Relaxed point defects in ScGeO3 (P-31m)

Each is one defect in a periodic cell, named by the atoms that it adds and removes. Nearby atoms may have rearranged, and its site needn't be the most stable one. Unless it was free, the lattice is the bulk crystal's, which may come from another functional.

Sc in place of one Ge atom (Ge15O48Sc17, charge -3), loosely relaxed in r2SCAN:
80
Lattice="-5.2346 -9.0666 0 -10.4692 0 0 0 0 -11.7995" pbc="T T T"
Sc -5.349 -6.115 -11.567
Sc -10.586 -2.984 -11.539
Sc -13.158 -7.592 -11.419
Sc -7.915 -1.501 -11.379
O -8.832 -5.987 -10.706
O -3.597 -3.114 -10.711
O -11.219 -7.583 -10.601
O -11.494 -4.624 -10.621
O -6.258 -4.48 -10.632
O -5.973 -1.511 -10.574
O -3.505 -0.007 -10.595
O -6.484 -7.439 -10.501
O -3.575 -5.98 -10.476
O -8.805 -3.124 -10.463
O -1.267 -1.661 -10.477
O -13.577 -9.065 -9.96
Ge -7.933 -4.617 -10.021
Ge -2.704 -4.486 -10.023
Ge -5.218 -0.006 -9.994
Sc -1.662 -0.009 -9.384
Ge -14.816 -9.054 -8.462
Ge -13.021 -4.508 -7.68
Ge -7.798 -4.523 -7.679
Ge -10.387 -9.058 -7.633
O -7.442 -9.061 -7.434
O -14.498 -7.537 -7.357
O -9.28 -1.5 -7.335
O -6.954 -6.014 -7.183
O -12.178 -3.017 -7.174
O -12.064 -9.06 -7.058
O -9.691 -7.519 -7.051
O -12.127 -5.911 -7.05
O -9.479 -4.558 -7.069
O -4.239 -4.47 -7.085
O -6.892 -3.125 -7.056
O -4.448 -1.52 -7.031
Sc -5.129 -6.141 -6.203
Sc -10.365 -2.891 -6.167
Sc -7.834 -7.557 -6.067
Sc -12.984 -7.549 -5.97
Sc -7.754 -1.496 -5.963
Sc -2.59 -1.48 -6.045
Sc -10.419 -5.967 -5.844
Sc -5.182 -3.073 -5.845
O -6.026 -7.619 -5.239
O -11.258 -1.416 -5.171
O -13.883 -9.051 -4.968
O -13.892 -5.981 -4.866
O -8.647 -3.068 -4.853
O -8.756 -9.05 -4.794
O -8.627 -5.988 -4.796
O -6.12 -4.602 -4.813
O -11.357 -4.444 -4.806
O -3.391 -3.062 -4.795
O -11.238 -7.568 -4.748
O -6.007 -1.481 -4.745
Ge -15.665 -9.024 -4.303
Ge -13.042 -4.54 -4.188
Ge -7.801 -4.515 -4.187
Ge -10.431 -9.058 -4.147
Ge -2.701 -4.616 -1.728
Ge -7.937 -4.459 -1.726
Ge -5.44 -0.012 -1.715
Ge -10.39 -0.042 -1.555
O -9.765 -7.626 -1.153
O -7.066 -5.931 -1.134
O -4.389 -4.593 -1.112
O -9.623 -4.489 -1.106
O -1.823 -3.151 -1.125
O -4.533 -1.461 -1.146
O -12.378 -6.066 -1.036
O -7.146 -3.013 -1.028
O -1.784 -0.017 -1.034
O -7.044 -0.021 -0.925
O -4.414 -7.645 -0.637
O -9.65 -1.438 -0.547
Sc -7.935 -7.523 -0.137
Sc -2.704 -1.567 -0.126
Sc -10.565 -6.027 -0.05
Sc -5.331 -3.063 -0.046

Sc in place of one Ge atom (Ge15O48Sc17, charge -2, atomic moments summing to 0.8 μB), loosely relaxed in r2SCAN:
80
Lattice="-5.2346 -9.0666 0 -10.4692 0 0 0 0 -11.7995" pbc="T T T"
Sc -5.352 -6.108 -11.584
Sc -10.587 -2.97 -11.587
Sc -13.161 -7.593 -11.453
Sc -7.926 -1.481 -11.446
O -8.823 -5.979 -10.705
O -3.587 -3.101 -10.71
O -11.238 -7.583 -10.611
O -11.491 -4.592 -10.636
O -6.258 -4.486 -10.639
O -6.004 -1.496 -10.598
O -3.506 -0.004 -10.593
O -6.464 -7.461 -10.523
O -3.573 -5.982 -10.502
O -8.806 -3.099 -10.508
O -1.235 -1.622 -10.519
Ge -7.938 -4.592 -10.029
Ge -2.703 -4.487 -10.03
O -8.388 -0.001 -10.024
Ge -5.232 -0.004 -10.001
Sc -1.663 -0.007 -9.38
Ge -14.824 -9.059 -8.448
Ge -13.024 -4.518 -7.671
Ge -7.791 -4.534 -7.671
Ge -10.398 -9.062 -7.628
O -7.38 -9.064 -7.397
O -14.528 -7.562 -7.298
O -9.302 -1.489 -7.29
O -12.177 -3.025 -7.152
O -6.946 -6.025 -7.148
O -9.476 -4.555 -7.063
O -4.241 -4.499 -7.067
O -12.076 -9.063 -7.044
O -9.666 -7.54 -7.038
O -12.137 -5.93 -7.043
O -6.9 -3.122 -7.049
O -4.431 -1.513 -7.027
Sc -5.128 -6.146 -6.145
Sc -10.364 -2.908 -6.141
Sc -7.821 -7.575 -6.035
Sc -2.584 -1.481 -6.029
Sc -12.988 -7.547 -5.946
Sc -7.756 -1.509 -5.946
Sc -10.413 -5.979 -5.848
Sc -5.179 -3.075 -5.848
O -6.004 -7.651 -5.086
O -11.241 -1.411 -5.063
O -13.916 -9.06 -4.878
O -8.747 -9.059 -4.787
O -11.239 -7.579 -4.753
O -13.886 -5.986 -4.848
O -8.623 -5.997 -4.797
O -6.117 -4.606 -4.811
O -11.354 -4.45 -4.812
O -8.646 -3.074 -4.848
O -3.388 -3.063 -4.799
O -6.008 -1.479 -4.751
Ge -15.641 -9.058 -4.261
Ge -13.035 -4.536 -4.184
Ge -7.799 -4.525 -4.183
Ge -10.424 -9.063 -4.147
Ge -2.704 -4.614 -1.731
Ge -7.937 -4.459 -1.73
Ge -5.429 -0.003 -1.721
Ge -10.443 -0.005 -1.603
O -9.757 -7.623 -1.144
O -7.067 -5.931 -1.13
O -4.389 -4.591 -1.107
O -9.622 -4.486 -1.108
O -1.829 -3.143 -1.132
O -4.526 -1.451 -1.139
O -1.755 -0.006 -1.103
O -12.378 -6.062 -1.036
O -7.143 -3.01 -1.038
O -7.047 -0.007 -0.954
O -4.437 -7.656 -0.748
O -9.675 -1.412 -0.729
Sc -7.936 -7.51 -0.132
Sc -2.704 -1.567 -0.132
Sc -10.565 -6.019 -0.045
Sc -5.332 -3.058 -0.044

Sc in place of one O atom (Ge16O47Sc17, charge +6, atomic moments summing to 0.7 μB), loosely relaxed in r2SCAN:
80
Lattice="-5.2346 -9.0666 0 -10.4692 0 0 0 0 -11.7995" pbc="T T T"
Sc -10.434 -5.982 -11.795
Sc -5.186 -3.027 -11.677
Sc -10.452 -2.942 -11.581
O -11.342 -7.636 -10.701
O -8.678 -5.964 -10.705
O -11.401 -4.549 -10.679
O -3.438 -3.095 -10.698
O -8.587 -3.003 -10.704
O -6.116 -1.427 -10.72
O -8.624 -9.064 -10.453
O -3.632 -6.039 -10.493
O -6.065 -4.735 -10.468
O -1.131 -1.481 -10.451
O -6.299 -7.574 -10.089
Ge -7.866 -4.508 -10.06
Ge -13.065 -4.535 -10.048
Ge -5.3 0 -10.007
Ge -1.75 -0.093 -9.566
Sc -5.231 -6.17 -8.866
Ge -10.057 -0.176 -7.868
Ge -12.981 -4.619 -7.679
Ge -7.837 -4.508 -7.687
O -1.577 -0.13 -7.74
Ge -5.235 -0.076 -7.632
O -4.379 -7.544 -7.394
O -6.779 -6.017 -7.335
O -4.321 -4.789 -7.296
O -9.543 -7.687 -7.134
O -9.482 -4.607 -7.051
O -12.171 -3.152 -7.079
O -4.321 -1.537 -7.13
O -12.187 -6.077 -7.042
O -6.961 -3.116 -7.017
O -9.469 -1.57 -7.024
O -6.912 -0.079 -7.027
Sc -7.8 -7.6 -6.065
Sc -10.399 -6.117 -5.958
Sc -5.188 -3.084 -6.008
Sc -2.581 -1.636 -5.973
Sc -12.975 -7.617 -5.896
Sc -10.404 -3.112 -5.915
Sc -7.752 -1.58 -5.779
Sc -5.158 -6.089 -5.716
O -6.021 -7.774 -5.011
O -8.524 -6.081 -4.953
O -3.397 -3.206 -4.948
O -11.287 -1.487 -4.914
O -3.428 -0.04 -4.909
O -11.216 -7.689 -4.839
O -13.857 -6.051 -4.773
O -11.305 -4.62 -4.803
O -6.114 -4.596 -4.801
O -8.653 -3.14 -4.759
O -5.923 -1.536 -4.81
O -8.77 -0.011 -4.828
Ge -12.982 -4.583 -4.206
Ge -7.811 -4.611 -4.2
Ge -10.441 -0.09 -4.202
Ge -5.09 -0.055 -4.22
Ge -10.448 -9.059 -1.802
Ge -7.902 -4.566 -1.796
Ge -13.002 -4.468 -1.81
Ge -10.469 -0.022 -1.727
O -12.167 -9.036 -1.222
O -6.994 -6.005 -1.163
O -12.133 -3.049 -1.153
O -9.619 -7.641 -1.056
O -12.256 -5.954 -1.102
O -9.53 -4.457 -1.072
O -4.217 -4.494 -1.145
O -6.905 -3.211 -1.129
O -4.44 -1.442 -1.057
O -6.888 -9.016 -1.048
O -14.864 -7.686 -0.96
O -9.63 -1.37 -0.908
Sc -5.182 -5.967 -0.269
Sc -7.727 -1.638 -0.275
Sc -2.622 -1.575 -0.207
Sc -12.988 -7.483 -0.138
Sc -7.876 -7.482 -0.081

Ge in place of one O atom (Ge17O47Sc16, charge -3, atomic moments summing to 0.8 μB), loosely relaxed in r2SCAN:
80
Lattice="-5.2346 -9.0666 0 -10.4692 0 0 0 0 -11.7995" pbc="T T T"
Sc -7.946 -7.597 -11.774
Sc -13.05 -7.526 -11.773
Sc -5.294 -6.115 -11.789
Sc -10.53 -2.97 -11.796
Sc -7.818 -1.559 -11.778
Sc -2.713 -1.488 -11.777
O -11.206 -7.415 -10.857
O -5.975 -1.67 -10.858
O -3.498 -5.912 -10.755
O -8.731 -3.173 -10.766
O -3.768 -0.01 -10.79
O -6.223 -7.589 -10.688
O -8.737 -5.987 -10.726
O -6.18 -4.561 -10.724
O -11.414 -4.522 -10.726
O -3.503 -3.098 -10.732
O -0.991 -1.501 -10.687
Ge -10.411 -0.013 -10.152
Ge -7.858 -4.57 -10.098
Ge -2.621 -4.511 -10.097
Ge -5.568 -0.011 -10.141
Ge -8.161 -0.01 -9.532
Ge -10.318 -9.055 -7.684
Ge -5.271 -9.061 -7.726
Ge -13.071 -4.516 -7.664
Ge -7.84 -4.543 -7.664
O -12.222 -5.972 -7.036
O -6.992 -5.981 -6.999
O -9.521 -4.513 -7.028
O -4.286 -4.546 -7.034
O -12.226 -3.075 -7.002
O -6.988 -3.086 -7.044
O -12.005 -9.06 -6.906
O -6.929 -9.062 -6.872
O -4.44 -7.624 -6.917
O -9.557 -7.537 -6.948
O -4.327 -1.51 -6.948
O -9.68 -1.432 -6.911
Sc -13.07 -7.567 -5.952
Sc -7.837 -1.492 -5.957
Sc -5.214 -6.055 -5.877
Sc -10.449 -6.041 -5.884
Sc -10.449 -3.002 -5.872
Sc -5.214 -3.017 -5.896
Sc -7.834 -7.555 -5.831
Sc -2.601 -1.501 -5.835
O -13.899 -6.003 -4.784
O -11.379 -4.521 -4.756
O -6.141 -4.533 -4.759
O -8.66 -3.055 -4.784
O -3.459 -3.096 -4.754
O -13.97 -9.062 -4.738
O -8.799 -9.061 -4.724
O -11.316 -7.57 -4.745
O -6.057 -7.577 -4.669
O -8.693 -5.964 -4.747
O -11.296 -1.482 -4.665
O -6.085 -1.493 -4.748
Ge -13.066 -4.545 -4.153
Ge -7.827 -4.513 -4.153
Ge -5.272 0 -4.155
Ge -15.663 -9.063 -4.134
Ge -7.868 -4.549 -1.787
Ge -2.635 -4.533 -1.787
Ge -5.248 -0.008 -1.78
Ge -0.028 -0.005 -1.733
O -9.617 -7.576 -1.292
O -4.341 -4.633 -1.266
O -9.575 -4.455 -1.269
O -4.386 -1.508 -1.293
O -12.241 -5.987 -1.234
O -7.058 -6.017 -1.155
O -7.006 -3.092 -1.235
O -1.823 -3.065 -1.16
O -14.865 -7.647 -1.084
O -9.635 -1.433 -1.084
O -6.918 -0.008 -1.143
O -1.722 -0.009 -1.147
Sc -10.468 -5.987 -0.182
Sc -5.235 -3.099 -0.181
